Relaxed structures: P3121 AlAsO4(0001) on P-3m1 Er2O2Se(0001)

4 cells of AlAsO4(0001) on 7 of Er2O2Se(0001), with [11-20] along [5-4-10]; the film is strained by +0.5% and +0.5% in the plane and −0.1% along its normal. The learned potential PET-MAD placed the film on the substrate, for up to three pairs of terminations. DFT then relaxed up to 6 Å on each side of the interface, with the rest of the substrate held and the rest of the film rigid, and the same atoms of each slab alone.

The interface (20 Al, 20 As, 42 Er, 122 O and 21 Se atoms), relaxed in r2SCAN+rVV10:
225
Lattice="-1.8836 9.7874 0 -7.5344 -6.5249 0 0 0 51.2" pbc="T T F"
O -7.534 -4.35 6.723
O -5.651 -1.088 6.723
O -1.884 -1.088 6.723
O -7.534 2.175 6.723
O -3.767 2.175 6.723
O -5.651 5.437 6.723
O -1.884 5.437 6.723
Er -7.536 -2.176 7.307
Er -3.768 -2.176 7.307
Er -5.652 1.087 7.307
Er -1.885 1.087 7.307
Er -7.536 4.349 7.307
Er -3.768 4.349 7.307
Er -1.885 7.612 7.307
Se -5.651 -3.26 9.311
Se -7.535 0.002 9.311
Se -3.767 0.002 9.311
Se 0 0.002 9.311
Se -5.651 3.264 9.311
Se -1.884 3.264 9.311
Se -3.767 6.527 9.311
Er -7.538 -4.351 11.314
Er -5.654 -1.089 11.314
Er -1.887 -1.089 11.314
Er -7.538 2.174 11.314
Er -3.771 2.174 11.314
Er -5.654 5.436 11.314
Er -1.887 5.436 11.314
O -7.534 -2.175 11.906
O -3.767 -2.175 11.906
O -5.651 1.088 11.906
O -1.884 1.088 11.906
O -7.534 4.35 11.906
O -3.767 4.35 11.906
O -1.884 7.612 11.906
O -7.534 -4.35 13.59
O -5.651 -1.087 13.59
O -1.884 -1.087 13.59
O -7.534 2.175 13.59
O -3.767 2.175 13.59
O -5.651 5.438 13.59
O -1.884 5.438 13.59
Er -7.534 -2.175 14.147
Er -3.767 -2.175 14.147
Er -5.651 1.088 14.147
Er -1.884 1.088 14.147
Er -7.534 4.35 14.147
Er -3.767 4.35 14.147
Er -1.884 7.612 14.147
Se -5.651 -3.263 16.104
Se -7.534 0 16.104
Se -3.767 0 16.104
Se 0 0 16.104
Se -5.651 3.263 16.104
Se -1.884 3.263 16.104
Se -3.767 6.525 16.104
Er -7.534 -4.35 18.061
Er -5.651 -1.087 18.061
Er -1.884 -1.087 18.061
Er -7.534 2.175 18.061
Er -3.767 2.175 18.061
Er -5.651 5.438 18.061
Er -1.884 5.438 18.061
O -7.534 -2.175 18.618
O -3.767 -2.175 18.618
O -5.651 1.088 18.618
O -1.884 1.088 18.618
O -7.534 4.35 18.618
O -3.767 4.35 18.618
O -1.884 7.612 18.618
O -7.534 -4.35 20.302
O -5.651 -1.087 20.302
O -1.884 -1.087 20.302
O -7.534 2.175 20.302
O -3.767 2.175 20.302
O -5.651 5.438 20.302
O -1.884 5.438 20.302
Er -3.767 -2.185 20.846
Er -5.645 1.097 20.85
Er -7.536 -2.175 20.851
Er -1.864 1.088 20.858
Er -7.543 4.343 20.869
Er -3.771 4.354 20.862
Er -1.89 7.621 20.863
Se -5.652 -3.257 22.786
Se -3.716 -0.029 22.822
Se -7.487 0.056 22.823
Se -1.885 3.287 22.788
Se -3.809 6.535 22.824
Se -1.891 9.758 22.81
Se -5.646 3.247 22.861
Er -1.847 5.651 24.599
Er -7.561 -4.423 24.673
Er -5.559 -1.055 24.725
Er -3.716 2.056 24.686
Er -5.768 5.385 24.777
Er -7.56 2.21 25.032
Er -2.011 -1.08 25.066
O -3.844 -2.332 25.27
O -7.529 -2.175 25.255
O -5.551 1.084 25.31
O -1.839 1.096 25.345
O -7.629 4.403 25.277
O -2.02 7.731 25.302
O -3.513 4.342 25.388
O -8.528 -0.534 26.844
Al -7.444 -1.993 27.006
O -5.463 4.005 27.013
O -5.798 -1.43 27.083
Al -3.719 4.08 27.087
O -7.616 2.323 27.348
O -7.689 -3.7 27.406
O -3.106 -0.738 27.354
O -2.837 2.58 27.447
O -3.412 5.555 27.979
As -4.394 -1.447 28.083
As -6.406 3.114 28.13
As -1.409 1.988 28.173
O -0.839 0.424 28.349
As -1.913 6.241 28.253
O -4.172 -3.048 28.572
O -5.24 2.098 28.806
O -8.507 -1.457 29.078
O -2.138 7.619 29.119
O -6.863 4.163 29.375
O -4.997 -0.688 29.474
O -1.593 2.448 29.786
Al -2.574 9.187 29.81
Al -4.646 -4 29.956
Al -5.373 0.895 30.055
Al -1.686 4.071 30.366
O -6.231 -3.524 30.569
O -3.327 4.532 30.645
O -2.232 -0.495 30.658
O -6.99 1.083 30.707
O -8.992 2.834 31.19
O -5.405 6.037 31.331
O -4.272 1.228 31.37
O -8.226 -2.02 31.698
As -2.901 0.434 31.891
As -7.65 2.085 31.879
As -3.969 5.407 31.928
As -6.75 -2.754 31.959
O -5.658 -1.592 32.399
O -1.89 1.671 32.399
O -6.599 3.302 32.399
O -2.832 6.565 32.399
O -7 -3.789 33.233
O -3.232 -0.527 33.233
O -7.941 1.104 33.233
O -4.174 4.367 33.233
Al -4.594 -1.468 33.786
Al -0.827 1.795 33.786
Al -5.536 3.426 33.786
Al -1.769 6.689 33.786
O -4.048 -3.031 34.346
O -0.28 0.232 34.346
O -4.989 1.863 34.346
O -1.222 5.126 34.346
O -5.425 -0.704 35.133
O -1.657 2.559 35.133
O -6.366 4.19 35.133
O -2.599 7.452 35.133
As -5.471 0.898 35.643
As -1.704 4.161 35.643
As -6.413 5.792 35.643
As -2.646 9.054 35.643
O -6.098 -3.642 36.129
O -2.331 -0.379 36.129
O -7.04 1.252 36.129
O -3.273 4.514 36.129
O -8.235 -2.077 36.966
O -4.468 1.185 36.966
O -9.177 2.816 36.966
O -5.409 6.079 36.966
Al -6.737 -2.783 37.516
Al -2.97 0.48 37.516
Al -7.679 2.111 37.516
Al -3.911 5.374 37.516
O -5.655 -1.53 38.075
O -1.887 1.733 38.075
O -6.596 3.364 38.075
O -2.829 6.627 38.075
O -6.983 -3.881 38.866
O -3.216 -0.619 38.866
O -7.925 1.012 38.866
O -4.157 4.275 38.866
As -4.579 -1.462 39.373
As -0.812 1.8 39.373
As -5.521 3.431 39.373
As -1.754 6.694 39.373
O -4.978 1.922 39.847
O -1.214 5.185 39.85
O -4.202 -3.008 39.901
O -0.438 0.254 39.898
O -5.241 -0.645 40.7
O -1.477 2.614 40.698
O -6.291 4.087 40.695
O -2.52 7.354 40.689
Al -6.418 5.702 41.233
Al -2.654 8.971 41.234
Al -5.228 1.016 41.34
Al -1.466 4.275 41.341
O -2.366 -0.831 42.04
O -6.123 -4.101 42.055
O -6.666 1.57 42.116
O -2.913 4.804 42.121
O -7.637 -1.866 42.428
O -3.87 1.396 42.43
O -9.024 2.851 42.467
O -5.263 6.103 42.471
As -6.407 -2.716 43.158
As -2.637 0.546 43.152
O -5.013 -1.822 43.344
O -1.245 1.439 43.337
Al -6.936 -5.315 43.411
Al -3.171 -2.062 43.407
As -7.672 2.004 43.404
As -3.908 5.256 43.415
O -7.432 3.558 44.081
O -3.649 6.824 44.064
O -8.128 0.772 44.327
O -6.822 -3.754 44.401
O -3.047 -0.5 44.392
O -4.361 4.047 44.369

The strained slab of P3121 AlAsO4(0001) alone (20 Al, 20 As and 80 O atoms), relaxed in r2SCAN+rVV10:
120
Lattice="-1.8836 9.7874 0 -7.5344 -6.5249 0 0 0 30.72" pbc="T T F"
O -1.4 5.887 6.524
O -5.907 3.543 6.817
O -6.082 -1.436 6.904
O -3.39 -0.687 7.022
O -7.916 -3.538 7.141
O -2.928 2.19 7.056
Al -7.705 -1.801 7.224
Al -4.245 3.248 7.469
O -3.681 4.911 7.725
As -4.602 -1.418 7.788
As -1.48 1.961 7.908
As -2.395 5.979 7.894
O -0.807 0.459 8.06
O -8.121 2.222 8.25
As -6.728 3.092 8.241
O -4.282 -3.011 8.302
O -5.203 2.236 8.722
O -2.819 7.351 8.716
O -1.141 5.1 8.808
O -5.152 -0.699 9.247
O -6.729 4.28 9.403
Al -2.337 9.025 9.354
O -1.793 2.491 9.484
Al -4.595 -3.823 9.791
Al -5.255 0.869 9.903
Al -1.702 4.069 10.177
O -6.221 -3.426 10.353
O -2.009 -0.486 10.395
O -3.321 4.608 10.449
O -6.835 1.092 10.569
O -8.916 2.727 10.896
O -4.075 1.204 11.097
O -5.345 6.187 11.16
O -8.192 -1.966 11.452
As -2.704 0.406 11.632
As -7.558 2.122 11.671
As -3.925 5.5 11.739
As -6.706 -2.671 11.761
O -5.578 -1.535 12.187
O -1.811 1.727 12.187
O -6.52 3.358 12.187
O -2.752 6.621 12.187
O -6.92 -3.733 13.022
O -3.153 -0.47 13.022
O -7.862 1.161 13.022
O -4.094 4.423 13.022
Al -4.514 -1.411 13.574
Al -0.747 1.851 13.574
Al -5.456 3.482 13.574
Al -1.689 6.745 13.574
O -3.968 -2.974 14.134
O -0.201 0.288 14.134
O -4.91 1.92 14.134
O -1.142 5.182 14.134
O -5.345 -0.647 14.921
O -1.578 2.615 14.921
O -6.287 4.246 14.921
O -2.519 7.509 14.921
As -5.391 0.954 15.431
As -1.624 4.217 15.431
As -6.333 5.848 15.431
As -2.566 9.111 15.431
O -6.019 -3.586 15.918
O -2.251 -0.323 15.918
O -6.96 1.308 15.918
O -3.193 4.571 15.918
O -8.155 -2.021 16.754
O -4.388 1.241 16.754
O -9.097 2.873 16.754
O -5.33 6.135 16.754
Al -6.657 -2.726 17.305
Al -2.89 0.536 17.305
Al -7.599 2.167 17.305
Al -3.832 5.43 17.305
O -5.575 -1.473 17.863
O -1.808 1.789 17.863
O -6.516 3.42 17.863
O -2.749 6.683 17.863
O -6.903 -3.825 18.654
O -3.136 -0.563 18.654
O -7.845 1.069 18.654
O -4.078 4.331 18.654
As -4.5 -1.406 19.162
As -0.732 1.857 19.162
As -5.441 3.488 19.162
As -1.674 6.75 19.162
O -4.899 1.979 19.636
O -1.134 5.241 19.638
O -4.122 -2.951 19.689
O -0.358 0.31 19.686
O -5.161 -0.588 20.488
O -1.397 2.671 20.486
O -6.211 4.143 20.483
O -2.44 7.411 20.478
Al -6.338 5.758 21.021
Al -2.574 9.027 21.023
Al -5.148 1.072 21.128
Al -1.386 4.331 21.13
O -6.044 -4.045 21.844
O -2.287 -0.775 21.828
O -6.586 1.626 21.905
O -2.833 4.86 21.909
O -7.558 -1.81 22.216
O -3.79 1.453 22.218
O -8.945 2.908 22.255
O -5.184 6.159 22.26
As -6.327 -2.66 22.947
As -2.557 0.602 22.941
O -4.933 -1.766 23.133
O -1.165 1.495 23.126
Al -6.856 -5.259 23.199
Al -3.091 -2.006 23.195
As -7.592 2.06 23.192
As -3.828 5.312 23.204
O -7.353 3.615 23.869
O -3.569 6.88 23.853
O -8.049 0.828 24.116
O -6.742 -3.697 24.189
O -2.967 -0.444 24.181
O -4.282 4.103 24.157
